Relaxed structures: AgAu2TeSe3I

A uniaxial stress strained AgAu2TeSe3I along [001]. Positive strain is tensile. Indices refer to the conventional cell of the ordered crystal (Cm). The atoms and the rest of the lattice relaxed, so that the only stress is the imposed one.

AgAu2TeSe3I (Cm), relaxed in vdW-DF3-opt2 (Quantum ESPRESSO) (doubtful: it relaxed to a cell whose proportions differ from the given one's by over 8%):
{"group": "Cm", "cell": {"a": 9.845, "b": 8.602, "c": 5.191, "beta": 94.08}, "sites": [["Ag", "2a", 0.0868, 0, 0.2025], ["Au", "4b", 0.467, 0.2672, 0.8468], ["I", "2a", 0.3109, 0, 0.6737], ["Se", "2a", 0.4099, 0.5, 0.5635], ["Se", "4b", 0.1905, 0.2798, 0.0885], ["Te", "2a", 0.1475, 0.5, 0.4196]]}

AgAu2TeSe3I (Cm), relaxed in rev-vdW-DF2 (VASP) (doubtful: it relaxed to a cell whose proportions differ from the given one's by over 8%):
{"group": "Cm", "cell": {"a": 9.847, "b": 8.603, "c": 5.225, "beta": 94.23}, "sites": [["Ag", "2a", 0.0845, 0, 0.2002], ["Au", "4b", 0.4664, 0.2649, 0.8475], ["I", "2a", 0.3105, 0, 0.6723], ["Se", "2a", 0.4106, 0.5, 0.565], ["Se", "4b", 0.1918, 0.2794, 0.0891], ["Te", "2a", 0.1481, 0.5, 0.4191]]}

AgAu2TeSe3I (Cm), relaxed in r2SCAN+SOC (our DFT code):
{"group": "Cm", "cell": {"a": 9.965, "b": 8.437, "c": 5.623, "beta": 98.66}, "sites": [["Ag", "2a", 0.0695, 0, 0.2175], ["Au", "4b", 0.4736, 0.2684, 0.8332], ["I", "2a", 0.31, 0, 0.7006], ["Se", "2a", 0.4113, 0.5, 0.5652], ["Se", "4b", 0.19, 0.2708, 0.0995], ["Te", "2a", 0.152, 0.5, 0.3813]]}

AgAu2TeSe3I (Cm), -1.5% uniaxial strain along [001], relaxed in r2SCAN (our DFT code):
{"group": "Cm", "cell": {"a": 9.994, "b": 8.494, "c": 5.549, "beta": 98.12}, "sites": [["Ag", "2a", 0.0744, 0, 0.2201], ["Au", "4b", 0.4722, 0.2691, 0.8359], ["I", "2a", 0.3095, 0, 0.6968], ["Se", "2a", 0.4096, 0.5, 0.5642], ["Se", "4b", 0.1898, 0.2726, 0.097], ["Te", "2a", 0.1527, 0.5, 0.3831]]}

AgAu2TeSe3I (Cm), -1.5% uniaxial strain along [001], relaxed in PBEsol (our DFT code):
{"group": "Cm", "cell": {"a": 9.495, "b": 8.474, "c": 5.347, "beta": 94.82}, "sites": [["Ag", "2a", 0.0831, 0, 0.2019], ["Au", "4b", 0.4601, 0.2647, 0.8551], ["I", "2a", 0.3084, 0, 0.6726], ["Se", "2a", 0.4165, 0.5, 0.5688], ["Se", "4b", 0.195, 0.276, 0.0868], ["Te", "2a", 0.1519, 0.5, 0.4027]]}

AgAu2TeSe3I (Cm), -1.5% uniaxial strain along [001], relaxed in r2SCAN+SOC (our DFT code):
{"group": "Cm", "cell": {"a": 10.031, "b": 8.475, "c": 5.539, "beta": 98.35}, "sites": [["Ag", "2a", 0.0716, 0, 0.2178], ["Au", "4b", 0.4731, 0.2684, 0.8336], ["I", "2a", 0.3114, 0, 0.6994], ["Se", "2a", 0.4103, 0.5, 0.5655], ["Se", "4b", 0.1891, 0.2718, 0.0976], ["Te", "2a", 0.1524, 0.5, 0.3848]]}

AgAu2TeSe3I (Cm), +1.5% uniaxial strain along [001], relaxed in r2SCAN (our DFT code):
{"group": "Cm", "cell": {"a": 9.882, "b": 8.414, "c": 5.719, "beta": 98.84}, "sites": [["Ag", "2a", 0.0712, 0, 0.2216], ["Au", "4b", 0.4732, 0.269, 0.8346], ["I", "2a", 0.3066, 0, 0.6988], ["Se", "2a", 0.4113, 0.5, 0.5636], ["Se", "4b", 0.1913, 0.2705, 0.1003], ["Te", "2a", 0.152, 0.5, 0.376]]}

AgAu2TeSe3I (Cm), +1.5% uniaxial strain along [001], relaxed in PBEsol (our DFT code):
{"group": "Cm", "cell": {"a": 9.369, "b": 8.412, "c": 5.51, "beta": 95.41}, "sites": [["Ag", "2a", 0.0811, 0, 0.2067], ["Au", "4b", 0.4598, 0.2663, 0.8561], ["I", "2a", 0.3063, 0, 0.6749], ["Se", "2a", 0.4174, 0.5, 0.569], ["Se", "4b", 0.1972, 0.2738, 0.0881], ["Te", "2a", 0.1511, 0.5, 0.391]]}

AgAu2TeSe3I (Cm), +1.5% uniaxial strain along [001], relaxed in r2SCAN+SOC (our DFT code):
{"group": "Cm", "cell": {"a": 9.908, "b": 8.401, "c": 5.709, "beta": 99.04}, "sites": [["Ag", "2a", 0.0683, 0, 0.2186], ["Au", "4b", 0.474, 0.2685, 0.8327], ["I", "2a", 0.3085, 0, 0.7012], ["Se", "2a", 0.4122, 0.5, 0.5649], ["Se", "4b", 0.1907, 0.2698, 0.101], ["Te", "2a", 0.1516, 0.5, 0.3778]]}

AgAu2TeSe3I (Cm), +3% uniaxial strain along [001], relaxed in r2SCAN (our DFT code):
{"group": "Cm", "cell": {"a": 9.856, "b": 8.372, "c": 5.8, "beta": 99.3}, "sites": [["Ag", "2a", 0.0697, 0, 0.223], ["Au", "4b", 0.4737, 0.2688, 0.8338], ["I", "2a", 0.3053, 0, 0.7001], ["Se", "2a", 0.4122, 0.5, 0.5629], ["Se", "4b", 0.1917, 0.2693, 0.1018], ["Te", "2a", 0.152, 0.5, 0.3728]]}

AgAu2TeSe3I (Cm), +3% uniaxial strain along [001], relaxed in PBEsol (our DFT code):
{"group": "Cm", "cell": {"a": 9.308, "b": 8.384, "c": 5.587, "beta": 95.66}, "sites": [["Ag", "2a", 0.0805, 0, 0.2087], ["Au", "4b", 0.4594, 0.2673, 0.857], ["I", "2a", 0.3056, 0, 0.6756], ["Se", "2a", 0.4178, 0.5, 0.5689], ["Se", "4b", 0.1983, 0.2728, 0.0885], ["Te", "2a", 0.1507, 0.5, 0.3857]]}

AgAu2TeSe3I (Cm), +3% uniaxial strain along [001], relaxed in vdW-DF3-opt2 (Quantum ESPRESSO) (doubtful: it relaxed to a cell whose proportions differ from the given one's by over 8%):
{"group": "Cm", "cell": {"a": 9.702, "b": 8.512, "c": 5.366, "beta": 94.58}, "sites": [["Ag", "2a", 0.0826, 0, 0.2061], ["Au", "4b", 0.468, 0.266, 0.8463], ["I", "2a", 0.3072, 0, 0.6752], ["Se", "2a", 0.411, 0.5, 0.566], ["Se", "4b", 0.1931, 0.2775, 0.0908], ["Te", "2a", 0.1471, 0.5, 0.4085]]}

AgAu2TeSe3I (Cm), +3% uniaxial strain along [001], relaxed in rev-vdW-DF2 (VASP) (doubtful: it relaxed to a cell whose proportions differ from the given one's by over 8%):
{"group": "Cm", "cell": {"a": 9.705, "b": 8.509, "c": 5.406, "beta": 94.76}, "sites": [["Ag", "2a", 0.0795, 0, 0.2036], ["Au", "4b", 0.4677, 0.2635, 0.8467], ["I", "2a", 0.3067, 0, 0.6741], ["Se", "2a", 0.4117, 0.5, 0.5674], ["Se", "4b", 0.1945, 0.2768, 0.0918], ["Te", "2a", 0.1476, 0.5, 0.4077]]}

AgAu2TeSe3I (Cm), +3% uniaxial strain along [001], relaxed in r2SCAN+SOC (our DFT code):
{"group": "Cm", "cell": {"a": 9.856, "b": 8.367, "c": 5.789, "beta": 99.41}, "sites": [["Ag", "2a", 0.0667, 0, 0.2191], ["Au", "4b", 0.4745, 0.2688, 0.8321], ["I", "2a", 0.3074, 0, 0.7026], ["Se", "2a", 0.4131, 0.5, 0.5642], ["Se", "4b", 0.1913, 0.2689, 0.1027], ["Te", "2a", 0.1511, 0.5, 0.3745]]}

AgAu2TeSe3I (Cm), +3% uniaxial strain along [001], other dimensions held, relaxed in r2SCAN (our DFT code):
{"group": "Cm", "cell": {"a": 9.944, "b": 8.451, "c": 5.803, "beta": 98.63}, "sites": [["Ag", "2a", 0.072, 0, 0.2246], ["Au", "4b", 0.4735, 0.2715, 0.8349], ["I", "2a", 0.3084, 0, 0.7012], ["Se", "2a", 0.4114, 0.5, 0.5637], ["Se", "4b", 0.189, 0.2697, 0.0994], ["Te", "2a", 0.1532, 0.5, 0.3719]]}

AgAu2TeSe3I (Cm), +3% uniaxial strain along [001], other dimensions held, relaxed in PBEsol (our DFT code):
{"group": "Cm", "cell": {"a": 9.436, "b": 8.441, "c": 5.592, "beta": 95.25}, "sites": [["Ag", "2a", 0.0806, 0, 0.2111], ["Au", "4b", 0.4608, 0.269, 0.8557], ["I", "2a", 0.3082, 0, 0.6799], ["Se", "2a", 0.4164, 0.5, 0.5696], ["Se", "4b", 0.1954, 0.2722, 0.0868], ["Te", "2a", 0.1524, 0.5, 0.3841]]}

AgAu2TeSe3I (Cm), +3% uniaxial strain along [001], other dimensions held, relaxed in r2SCAN+SOC (our DFT code):
{"group": "Cm", "cell": {"a": 9.962, "b": 8.439, "c": 5.792, "beta": 98.79}, "sites": [["Ag", "2a", 0.0681, 0, 0.2199], ["Au", "4b", 0.4744, 0.271, 0.8331], ["I", "2a", 0.3107, 0, 0.704], ["Se", "2a", 0.4127, 0.5, 0.5653], ["Se", "4b", 0.1886, 0.2689, 0.1004], ["Te", "2a", 0.1528, 0.5, 0.3737]]}
